Relaxed surfaces of Mg2YBiO6 (R3)

Miller indices refer to the conventional cell with roughly a = 5.4 Å, c = 14.5 Å. A slab's termination, or an adsorbate's site, needn't be the most stable one. Unless it was free, the lattice is the bulk crystal's, which may come from another functional.

A (11-20) slab (3 Bi, 6 Mg, 18 O and 3 Y atoms), relaxed in r2SCAN with the first 10 atoms held:
30
Lattice="5.7399 0 0 0.6494 7.8578 0 0 0 22.883" pbc="T T F"
O 0.213 2.028 9.167
O 4.212 4.715 9.397
O 2.645 7.133 9.352
Bi 1.83 1.185 10.206
Mg 4.342 2.813 10.206
Y 2.015 5.024 10.206
Mg 4.629 6.717 10.206
O 3.828 0.777 10.861
O 2.354 3.052 11.117
O 6.165 6.03 11.344
O 3.853 6.49 6.607
O 0.853 0.79 6.764
O 5.099 3.209 6.787
Y 4.584 0.935 7.41
Mg 1.288 2.637 7.496
Mg 2.043 6.886 7.47
Bi 5.03 5.11 7.555
O 1.39 4.761 7.85
O 5.722 6.923 8.486
O 2.951 2.053 8.597
O 5.453 3.233 11.829
O 3.239 5.821 11.932
O 1.092 0.806 12.304
Y 4.629 1.279 12.844
Bi 4.895 4.969 12.936
Mg 1.519 6.651 12.882
Mg 1.835 3.225 12.973
O 5.276 7.088 13.622
O 3.693 3.251 13.745
O 1.023 4.783 13.788

A (11-20) slab (3 Bi, 6 Mg, 18 O and 3 Y atoms), relaxed in r2SCAN with the first 10 atoms held:
30
Lattice="5.7399 0 0 0.6494 7.8578 0 0 0 22.883" pbc="T T F"
O 3.693 3.251 6.644
O 1.023 4.783 6.601
O 5.276 7.088 6.767
Mg 1.835 3.225 7.416
Y 4.629 1.279 7.545
Bi 4.895 4.969 7.454
Mg 1.519 6.651 7.507
O 1.092 0.806 8.086
O 3.239 5.821 8.457
O 5.453 3.233 8.56
O 6.115 5.953 9.043
O 2.435 3.115 9.329
O 3.821 0.805 9.46
Bi 1.811 1.236 10.093
Mg 4.596 6.71 10.057
Mg 4.337 2.852 10.237
Y 1.898 5.071 10.295
O 2.715 7.158 10.908
O 4.164 4.752 10.964
O 0.165 1.99 11.164
O 2.91 2.023 11.783
O 5.797 6.877 11.79
O 1.395 4.744 12.553
Bi 5.022 5.131 12.789
Mg 2.063 6.955 12.83
Y 4.536 0.864 12.897
Mg 1.243 2.61 12.865
O 5.059 3.232 13.548
O 0.792 0.786 13.594
O 3.898 6.621 13.668

A (11-20) slab with H added as an adsorbate (3 Bi, 1 H, 6 Mg, 18 O and 3 Y atoms, net moment 1 μB), relaxed in r2SCAN with the first 10 atoms held:
31
Lattice="5.7399 0 0 0.6494 7.8578 0 0 0 22.883" pbc="T T F"
O 3.693 3.251 6.644
O 1.023 4.783 6.601
O 5.276 7.088 6.767
Mg 1.835 3.225 7.416
Y 4.629 1.279 7.545
Bi 4.895 4.969 7.454
Mg 1.519 6.651 7.507
O 1.092 0.806 8.086
O 3.239 5.821 8.457
O 5.453 3.233 8.56
O 6.122 5.95 9.048
O 2.447 3.108 9.325
O 3.832 0.808 9.478
Bi 1.809 1.222 10.063
Mg 4.636 6.698 10.116
Mg 4.361 2.89 10.252
Y 1.922 5.058 10.29
O 2.718 7.164 10.883
O 4.183 4.779 11.009
O 0.161 1.92 11.178
O 2.834 2.036 11.789
O 5.81 6.952 11.843
O 1.402 4.76 12.523
Mg 1.977 6.884 12.739
Y 4.377 0.885 12.834
Mg 1.174 2.72 12.77
Bi 4.94 5.164 12.926
O 5.045 3.042 13.496
O 0.814 0.751 13.73
O 3.77 6.96 13.657
H 1.054 0.711 14.659

A (11-20) slab with H added as an adsorbate (3 Bi, 1 H, 6 Mg, 18 O and 3 Y atoms, net moment 1 μB), relaxed in r2SCAN with the first 10 atoms held:
31
Lattice="5.7399 0 0 0.6494 7.8578 0 0 0 22.883" pbc="T T F"
O 3.853 6.49 6.601
O 0.853 0.79 6.758
O 5.099 3.209 6.781
Y 4.584 0.935 7.404
Mg 1.288 2.637 7.489
Bi 5.03 5.11 7.549
Mg 2.043 6.886 7.464
O 1.39 4.761 7.844
O 5.722 6.923 8.48
O 2.951 2.053 8.591
O 5.905 2 9.152
O 4.196 4.773 9.397
O 2.678 7.169 9.405
Mg 4.309 2.858 10.059
Y 1.828 5.163 10.113
Bi 1.813 1.25 10.224
Mg 4.563 6.717 10.279
O 3.804 0.801 10.893
O 2.416 3.191 10.935
O 6.036 6.063 11.433
O 5.45 3.188 11.762
O 3.188 5.903 11.881
O 1.159 0.906 12.222
Y 4.666 1.312 12.784
Mg 1.747 3.11 12.793
Mg 1.556 6.586 12.886
Bi 4.759 4.753 12.952
O 3.536 2.942 13.648
O 1.035 4.718 13.739
O 6.043 7.563 14.135
H 5.905 7.204 15.013

A (11-20) slab with H added as an adsorbate (3 Bi, 1 H, 6 Mg, 18 O and 3 Y atoms, net moment 1 μB), relaxed in r2SCAN with the first 10 atoms held:
31
Lattice="5.7399 0 0 0.6494 7.8578 0 0 0 22.883" pbc="T T F"
O 3.693 3.251 6.644
O 1.023 4.783 6.601
O 5.276 7.088 6.767
Mg 1.835 3.225 7.416
Y 4.629 1.279 7.545
Bi 4.895 4.969 7.454
Mg 1.519 6.651 7.507
O 1.092 0.806 8.086
O 3.239 5.821 8.457
O 5.453 3.233 8.56
O 6.127 5.955 9.075
O 2.463 3.106 9.294
O 3.818 0.779 9.473
Bi 1.813 1.24 10.054
Mg 4.609 6.681 10.135
Mg 4.358 2.88 10.23
Y 1.927 5.027 10.301
O 2.659 7.174 10.921
O 4.192 4.749 10.997
O 0.173 1.964 11.127
O 2.871 2.099 11.75
O 5.655 6.94 11.966
O 1.325 4.715 12.486
Mg 1.848 7.098 12.737
Mg 1.214 2.643 12.792
Y 4.371 0.961 12.917
Bi 4.968 5.062 12.922
O 0.671 0.914 13.696
O 5.135 2.966 13.655
O 3.567 7.296 13.861
H 3.136 7.619 14.662

A (11-20) slab with H added as an adsorbate (3 Bi, 1 H, 6 Mg, 18 O and 3 Y atoms, net moment 1 μB), relaxed in r2SCAN with the first 10 atoms held:
31
Lattice="5.7399 0 0 0.6494 7.8578 0 0 0 22.883" pbc="T T F"
O 3.853 6.49 6.601
O 0.853 0.79 6.758
O 5.099 3.209 6.781
Y 4.584 0.935 7.404
Mg 1.288 2.637 7.489
Bi 5.03 5.11 7.549
Mg 2.043 6.886 7.464
O 1.39 4.761 7.844
O 5.722 6.923 8.48
O 2.951 2.053 8.591
O 0.179 2.032 9.188
O 4.231 4.71 9.408
O 2.723 7.126 9.354
Y 2 5.065 10.086
Bi 1.825 1.187 10.183
Mg 4.356 2.816 10.215
Mg 4.638 6.697 10.24
O 3.829 0.777 10.846
O 2.399 3.098 11.026
O 6.139 5.92 11.308
O 3.354 6.019 11.821
O 1.067 0.797 12.112
O 5.267 3.099 12.125
Mg 1.508 2.934 12.78
Mg 1.69 6.667 12.776
Y 4.47 1.125 12.85
Bi 5.043 5.162 13.011
O 1.32 4.737 13.584
O 5.681 7.141 13.73
O 2.859 2.123 14.018
H 2.876 2.545 14.878

A (11-20) slab (3 Bi, 6 Mg, 18 O and 3 Y atoms), relaxed in r2SCAN with the first 10 atoms held:
30
Lattice="5.7399 0 0 0.6494 7.8578 0 0 0 22.883" pbc="T T F"
O 3.853 6.49 6.601
O 0.853 0.79 6.758
O 5.099 3.209 6.781
Y 4.584 0.935 7.404
Mg 1.288 2.637 7.489
Bi 5.03 5.11 7.549
Mg 2.043 6.886 7.464
O 1.39 4.761 7.844
O 5.722 6.923 8.48
O 2.951 2.053 8.591
O 0.188 2.003 9.175
O 4.185 4.747 9.381
O 2.71 7.157 9.416
Mg 4.358 2.843 10.12
Y 1.919 5.08 10.051
Bi 1.822 1.231 10.26
Mg 4.61 6.739 10.255
O 3.823 0.812 10.928
O 2.452 3.127 10.995
O 6.085 5.916 11.279
O 5.491 3.224 11.816
O 3.172 5.784 11.912
O 1.07 0.789 12.243
Mg 1.83 3.365 12.84
Mg 1.46 6.63 12.814
Y 4.629 1.329 12.861
Bi 4.844 4.963 12.907
O 5.257 7.103 13.537
O 3.648 3.287 13.696
O 0.964 4.813 13.781
